Relaxed surfaces of BaGeO3 (P63/mmc)

Miller indices refer to the conventional cell with roughly a = 5.7 Å, c = 5.1 Å. A slab's termination, or an adsorbate's site, needn't be the most stable one. Unless it was free, the lattice is the bulk crystal's, which may come from another functional.

A (10-11) slab (6 Ba, 6 Ge and 18 O atoms), relaxed in r2SCAN+rVV10 with the first 12 atoms held:
30
Lattice="5.7222 0 0 2.8611 6.9702 0 0 0 26.2547" pbc="T T F"
O 4.452 5.511 11.385
O 6.993 5.511 11.385
Ge 5.722 6.894 11.74
O 1.591 1.307 12.096
O 4.132 1.307 12.096
Ba 5.722 3.683 13.192
O 2.861 3.552 13.322
Ge 2.861 1.647 13.483
O 5.722 6.713 13.643
Ba 2.861 6.581 13.773
O 1.591 1.987 14.87
O 4.132 1.987 14.87
O 5.719 1.962 7.577
Ge 5.719 3.438 8.347
O 4.437 4.707 8.629
O 7.003 4.705 8.631
Ba 5.721 0.026 9.311
O 2.862 0.088 9.841
Ge 5.72 5.184 9.988
O 5.718 3.228 10.208
Ba 2.858 3.27 10.535
Ge 3.006 3.508 15.214
O 4.391 4.647 15.309
O 7.378 4.777 15.493
Ba 5.438 6.717 16.368
Ba 5.674 2.708 16.964
O 2.956 3.386 17.164
O 2.942 6.647 17.179
Ge 2.224 5.063 17.251
O 6.454 4.956 18.096

A (11-21) slab (20 Ba, 20 Ge and 60 O atoms), relaxed in r2SCAN+rVV10 with the first 32 atoms held:
100
Lattice="9.9112 0 0 0 11.3512 0 0 0 28.1548" pbc="T T F"
Ge 4.956 2.21 12.224
Ge 0 7.886 12.224
O 4.222 3.909 12.704
O 9.178 9.585 12.704
O 3.489 1.152 12.842
Ba 8.259 1.152 12.842
Ba 3.304 6.828 12.842
O 8.444 6.828 12.842
O 9.178 4.07 12.98
O 4.222 9.746 12.98
Ge 4.956 0.094 13.46
Ge 0 5.769 13.46
O 5.689 1.792 13.939
O 0.734 7.468 13.939
O 1.467 4.711 14.077
Ba 6.607 4.711 14.077
Ba 1.652 10.386 14.077
O 6.423 10.386 14.077
O 0.734 1.954 14.216
O 5.689 7.629 14.216
Ge 0 3.653 14.695
Ge 4.956 9.328 14.695
O 9.178 5.351 15.175
O 4.222 11.027 15.175
Ba 3.304 2.594 15.313
O 8.444 2.594 15.313
O 3.489 8.27 15.313
Ba 8.259 8.27 15.313
O 4.222 5.513 15.451
O 9.178 11.188 15.451
Ge 0 1.536 15.931
Ge 4.956 7.212 15.931
O 5.005 7.226 7.836
O 9.009 1.551 8.034
O 2.88 9.247 8.339
Ba 8.072 9.16 8.303
O 0.077 4.651 8.491
Ge 4.501 8.778 8.548
Ge 0.04 2.975 8.673
O 5.681 10.072 8.747
O 1.389 1.884 9.164
O 5.464 4.729 9.226
O 0.536 10.476 9.224
Ba 1.773 6.905 9.321
Ba 6.495 1.553 9.421
Ge 5.543 6.519 9.494
O 7.16 7.166 9.499
Ge 9.794 0.782 9.658
O 4.457 7.902 10.192
O 9.138 2.522 10.311
Ba 3.092 11.068 10.301
O 8.326 11.112 10.339
O 4.21 2.564 10.532
O 9.243 8.349 10.503
O 3.022 5.168 10.577
Ba 8.135 5.024 10.665
Ge 4.589 4.404 10.856
Ge 0.001 10.021 10.978
O 0.666 0.359 11.422
O 5.582 5.896 11.408
O 6.496 3.063 11.638
O 1.483 8.968 11.609
O 5.641 0.438 11.739
Ba 1.689 3.105 11.745
O 0.692 6.205 11.745
Ba 6.6 8.793 11.738
Ba 6.645 0.641 16.41
O 0.685 3.308 16.416
Ba 1.645 6.304 16.417
O 5.648 8.893 16.41
O 1.541 0.683 16.517
O 6.438 6.13 16.546
O 5.621 3.387 16.733
O 0.626 9.201 16.746
Ge 4.957 5.076 17.177
Ge 9.545 10.693 17.299
Ba 3.179 10.073 17.49
O 9.166 1.182 17.623
O 7.978 9.929 17.578
O 4.288 6.749 17.652
O 4.183 1.224 17.844
O 3.37 3.986 17.816
Ba 8.047 4.029 17.854
O 9.412 7.195 17.962
Ge 4.838 2.964 18.497
Ba 1.539 2.194 18.734
O 2.204 7.932 18.656
Ge 0.587 8.578 18.661
Ba 6.728 8.193 18.834
O 5.491 4.622 18.931
O 0.509 10.368 18.928
O 6.345 1.862 18.991
O 0.725 5.026 19.408
Ge 4.995 0.772 19.482
Ge 9.457 6.319 19.607
O 5.033 10.447 19.664
O 7.835 5.851 19.815
Ba 3.116 5.937 19.852
O 4.054 2.195 20.121
O 0.049 7.872 20.319
